Relaxed structures: Pm-3m BaSnO3(100) on Fm-3m LaP(100)

1 cell of BaSnO3(100) on 1 of LaP(100), with [001] along [011]; the film is strained by +3.8% and +3.8% in the plane and −1.8% along its normal. The learned potential PET-MAD placed the film on the substrate, for up to three pairs of terminations. DFT then relaxed up to 6 Å on each side of the interface, with the rest of the substrate held and the rest of the film rigid, and the same atoms of each slab alone.

The strained slab of Pm-3m BaSnO3(100) alone (5 Ba, 15 O and 5 Sn atoms), relaxed in r2SCAN+rVV10:
25
Lattice="4.2778 0 0 0 4.2778 0 0 0 32" pbc="T T F"
Sn 2.136 2.14 6.927
O 2.136 0.001 6.956
O 4.275 2.14 6.956
Ba 4.274 0.001 8.867
O 2.136 2.141 8.914
O 2.136 0.002 10.931
Sn 2.136 2.141 10.937
O 4.275 2.141 10.931
Ba 4.275 0.003 12.95
O 2.136 2.141 12.95
O 2.136 0.003 14.974
Sn 2.136 2.141 14.974
O 4.275 2.141 14.974
Ba 4.275 0.003 16.998
O 2.136 2.141 16.998
O 2.136 0.003 19.022
Sn 2.136 2.141 19.022
O 4.275 2.141 19.022
O 2.136 2.143 21.044
Ba 4.272 4.277 21.002
O 2.136 0.001 23.045
O 4.275 2.139 23.045
Sn 2.136 2.14 23.076
Ba 4.276 0 24.89
O 2.13 2.139 25.08

The interface (5 Ba, 8 La, 15 O, 8 P and 5 Sn atoms), relaxed in r2SCAN+rVV10:
41
Lattice="4.2778 0 0 0 4.2778 0 0 0 56" pbc="T T F"
P 4.277 0.009 7.055
La 2.141 2.151 7.106
La 0.003 0.008 10.049
P 2.133 2.144 10.017
P 0 0 13.03
La 2.139 2.139 13.03
La 0 0 16.054
P 2.139 2.139 16.054
P 0 0 19.079
La 2.139 2.139 19.079
La 0 0 22.104
P 2.139 2.139 22.104
La 2.14 2.136 25.115
P 0.002 4.275 25.137
P 2.143 2.134 28.055
La 0.004 4.273 28.244
O 0.005 4.271 30.765
Ba 2.145 2.132 31.112
Sn 0.006 4.271 32.823
O 0.006 2.132 32.871
O 2.145 4.27 32.871
Ba 2.145 2.132 34.923
O 0.006 4.271 34.85
O 0.006 2.132 36.876
Sn 0.006 4.271 36.876
O 2.145 4.271 36.876
Ba 2.145 2.132 38.9
O 0.006 4.271 38.9
O 0.006 2.132 40.924
Sn 0.006 4.271 40.924
O 2.145 4.271 40.924
Ba 2.145 2.132 42.948
O 0.006 4.271 42.948
O 0.01 2.131 44.964
Sn 0.007 4.269 44.964
O 2.146 4.269 44.966
Ba 2.143 2.128 47.045
O 0.005 4.27 46.984
O 0.01 2.131 48.951
Sn 0.004 4.269 48.976
O 2.145 4.267 48.951

The strained slab of Pm-3m BaSnO3(100) alone (5 Ba, 15 O and 5 Sn atoms), relaxed in r2SCAN+rVV10:
25
Lattice="4.2778 0 0 0 4.2778 0 0 0 32" pbc="T T F"
O 0.009 4.275 6.925
Ba 2.145 2.127 7.122
Sn 0.008 4.271 8.924
O 0.008 2.133 8.962
O 2.147 4.271 8.962
Ba 2.147 2.133 10.997
O 0.009 4.272 10.963
O 0.009 2.134 12.98
Sn 0.009 4.272 12.98
O 2.148 4.272 12.98
Ba 2.148 2.134 15.004
O 0.009 4.272 15.004
O 0.009 2.134 17.028
Sn 0.009 4.272 17.028
O 2.148 4.272 17.028
Ba 2.148 2.134 19.052
O 0.009 4.272 19.052
O 0.012 2.133 21.068
Sn 0.009 4.271 21.068
O 2.149 4.271 21.07
Ba 2.146 2.13 23.149
O 0.007 4.272 23.088
O 0.012 2.133 25.055
Sn 0.006 4.271 25.08
O 2.147 4.269 25.055
